Relaxed crystal structures

Lu3(BO3)(CO3)3 (R-3c), relaxed in r2SCAN:
{"group": "R-3c", "cell": {"a": 9.664, "c": 17.416}, "sites": [["Lu", "18d", 0.5, 0, 0], ["B", "6a", 0, 0, 0.25], ["C", "18e", 0.5044, 0, 0.25], ["O", "18e", 0.1435, 0, 0.25], ["O", "18e", 0.6405, 0, 0.25], ["O", "36f", 0.5054, 0.1256, 0.2287]]}

Lu2O(CO3)2 (P42/m), relaxed in r2SCAN:
{"group": "P4_2/m", "cell": {"a": 7.75, "c": 5.314}, "sites": [["Lu", "4j", 0.1831, 0.8712, 0], ["O", "2e", 0, 0, 0.25], ["C", "4j", 0.4042, 0.1557, 0], ["O", "8k", 0.326, 0.1098, 0.2063], ["O", "4j", 0.5491, 0.2265, 0]]}

Lu3(BO3)(CO3)3 (R3c), relaxed in r2SCAN:
{"group": "R3c", "cell": {"a": 9.502, "c": 18.04}, "sites": [["Lu", "18b", 0.8007, 0.1677, 0.169], ["B", "6a", 0, 0, 0.2356], ["C", "18b", 0.5129, -0.0019, 0.2516], ["O", "18b", 0.1538, 0.017, 0.2393], ["O", "18b", 0.6381, 0.9781, 0.257], ["O", "18b", 0.5425, 0.13, 0.2176], ["O", "18b", 0.3758, 0.8963, 0.275]]}

Lu4(BO3)2(CO3)3 (C2/c), relaxed in r2SCAN:
{"group": "C2/c", "cell": {"a": 22.932, "b": 4.883, "c": 12.58, "beta": 124.22}, "sites": [["Lu", "8f", 0.1029, 0.4786, 0.3059], ["Lu", "8f", 0.2038, -0.0028, 0.1045], ["C", "4e", 0, -0.0035, 0.25], ["O", "4e", 0, 0.2685, 0.25], ["O", "8f", 0.0453, 0.8739, 0.24], ["C", "8f", 0.1087, 0.4988, 0.0605], ["O", "8f", 0.1107, 0.7567, 0.0519], ["O", "8f", 0.1274, 0.3466, 0.9977], ["O", "8f", 0.0904, 0.381, 0.1267], ["B", "8f", 0.2027, 0.0093, 0.8554], ["O", "8f", 0.1994, 0.2908, 0.8552], ["O", "8f", 0.2331, 0.8816, 0.7998], ["O", "8f", 0.1782, 0.8562, 0.9141]]}

Lu6(BO3)4(CO3)2(C2O4) (P21/c), relaxed in r2SCAN:
{"group": "P2_1/c", "cell": {"a": 15.769, "b": 4.933, "c": 12.538, "beta": 114.39}, "sites": [["Lu", "4e", 0.182, 0.7265, 0.0992], ["Lu", "4e", 0.3121, 0.2432, 0.8604], ["Lu", "4e", 0.434, 0.753, 0.6217], ["C", "4e", 0.1867, 0.746, 0.8455], ["O", "4e", 0.1874, -0.0004, 0.8286], ["O", "4e", 0.2137, 0.5874, 0.7803], ["O", "4e", 0.1629, 0.6407, 0.9205], ["B", "4e", 0.3112, 0.2554, 0.6098], ["O", "4e", 0.3059, 0.5341, 0.6098], ["O", "4e", 0.3487, 0.124, 0.5422], ["O", "4e", 0.2816, 0.1035, 0.6797], ["B", "4e", 0.4378, 0.7539, 0.3711], ["O", "4e", 0.4379, 0.0334, 0.3681], ["O", "4e", 0.474, 0.608, 0.3058], ["O", "4e", 0.3997, 0.6213, 0.4376], ["C", "4e", 0.021, 0.1298, 0.9858], ["O", "4e", 0.1081, 0.1486, 1.0314], ["O", "4e", 0.036, 0.7009, 0.0797]]}

Lu3(BO3)(CO3)3 (R32), relaxed in r2SCAN:
{"group": "R32", "cell": {"a": 9.962, "c": 8.705}, "sites": [["Lu", "9d", 0.5414, 0, 0], ["B", "3b", 0, 0, 0.5], ["C", "9e", 0.4612, 0, 0.5], ["O", "9e", 0.5926, 0, 0.5], ["O", "9e", 0.861, 0, 0.5], ["O", "18f", 0.0072, 0.2128, 0.7879]]}

Lu5(BO3)3(CO3)3 (P3), relaxed in r2SCAN:
{"group": "P3", "cell": {"a": 10.015, "c": 8.373}, "sites": [["Lu", "1a", 0, 0, 0], ["Lu", "3d", 0.5388, 0.0064, -0.0163], ["Lu", "3d", 0.2074, 0.335, 0.2985], ["Lu", "3d", 0.8729, 0.6675, 0.6443], ["B", "1a", 0, 0, 0.479], ["B", "1c", "2/3", "1/3", 0.8122], ["B", "1b", "1/3", "2/3", 0.1231], ["O", "3d", 0.8576, -0.0086, 0.4808], ["O", "3d", 0.5242, 0.3239, 0.8131], ["O", "3d", 0.2052, 0.6836, 0.1211], ["C", "3d", 0.459, -0.009, 0.4734], ["O", "3d", 0.5958, 0.0043, 0.4771], ["O", "3d", 0.443, 0.1009, 0.5269], ["O", "3d", 0.3481, 0.8693, 0.4172], ["C", "3d", 0.1158, 0.3157, 0.8156], ["O", "3d", 0.251, 0.3292, 0.8113], ["O", "3d", 0.0974, 0.4298, 0.8247], ["O", "3d", 0.9969, 0.1746, 0.8088], ["B", "3d", 0.7986, 0.6807, 0.1409], ["O", "3d", 0.9302, 0.6697, 0.136], ["O", "3d", 0.8225, 0.8312, 0.1545], ["O", "3d", 0.6564, 0.5603, 0.1302]]}

Lu6(BO3)4(CO3)2(C2O4) (C2/c), relaxed in r2SCAN:
{"group": "C2/c", "cell": {"a": 33.172, "b": 4.96, "c": 12.543, "beta": 116.04}, "sites": [["Lu", "8f", 0.0967, 0.5023, 0.0861], ["Lu", "8f", 0.1595, 0.9932, 0.8527], ["Lu", "8f", 0.2186, 0.4992, 0.6186], ["C", "8f", 0.1, 0.4925, 0.8408], ["O", "8f", 0.1023, 0.7465, 0.8347], ["O", "8f", 0.112, 0.3434, 0.7719], ["O", "8f", 0.0873, 0.3753, 0.9101], ["B", "8f", 0.1588, -0.0042, 0.6024], ["O", "8f", 0.158, 0.2741, 0.6048], ["O", "8f", 0.1767, 0.8648, 0.5363], ["O", "8f", 0.1424, 0.8492, 0.6683], ["B", "8f", 0.22, 0.5036, 0.3682], ["O", "8f", 0.2201, 0.7817, 0.3665], ["O", "8f", 0.237, 0.3595, 0.3032], ["O", "8f", 0.2021, 0.3678, 0.4336], ["C", "8f", 0.0255, 0.0294, 0.0249], ["O", "8f", 0.0378, 0.2629, 0.0618], ["O", "8f", 0.0505, 0.8417, 0.0238]]}

Lu6(BO3)4(CO3)2(C2O4) (C2/c), relaxed in r2SCAN:
{"group": "C2/c", "cell": {"a": 29.985, "b": 4.966, "c": 12.55, "beta": 91.57}, "sites": [["Lu", "8f", 0.0979, 0.4885, 0.2541], ["Lu", "8f", 0.1598, 0.9935, 0.9531], ["Lu", "8f", 0.2191, 0.5016, 0.6527], ["C", "8f", 0.1013, 0.4891, 1.0039], ["O", "8f", 0.1031, 0.743, 0.996], ["O", "8f", 0.1128, 0.3431, 0.9206], ["O", "8f", 0.0898, 0.368, 0.0872], ["B", "8f", 0.1598, 1.0039, 0.7026], ["O", "8f", 0.1583, 0.2818, 0.7044], ["O", "8f", 0.178, 0.8708, 0.6176], ["O", "8f", 0.1436, 0.8587, 0.7866], ["B", "8f", 0.2199, 0.5028, 0.4009], ["O", "8f", 0.2199, 0.7807, 0.3991], ["O", "8f", 0.2369, 0.3584, 0.3174], ["O", "8f", 0.2022, 0.368, 0.486], ["C", "8f", 0.0257, 0.0065, 0.2574], ["O", "8f", 0.0426, 0.2222, 0.29], ["O", "8f", 0.0465, 0.797, 0.2351]]}
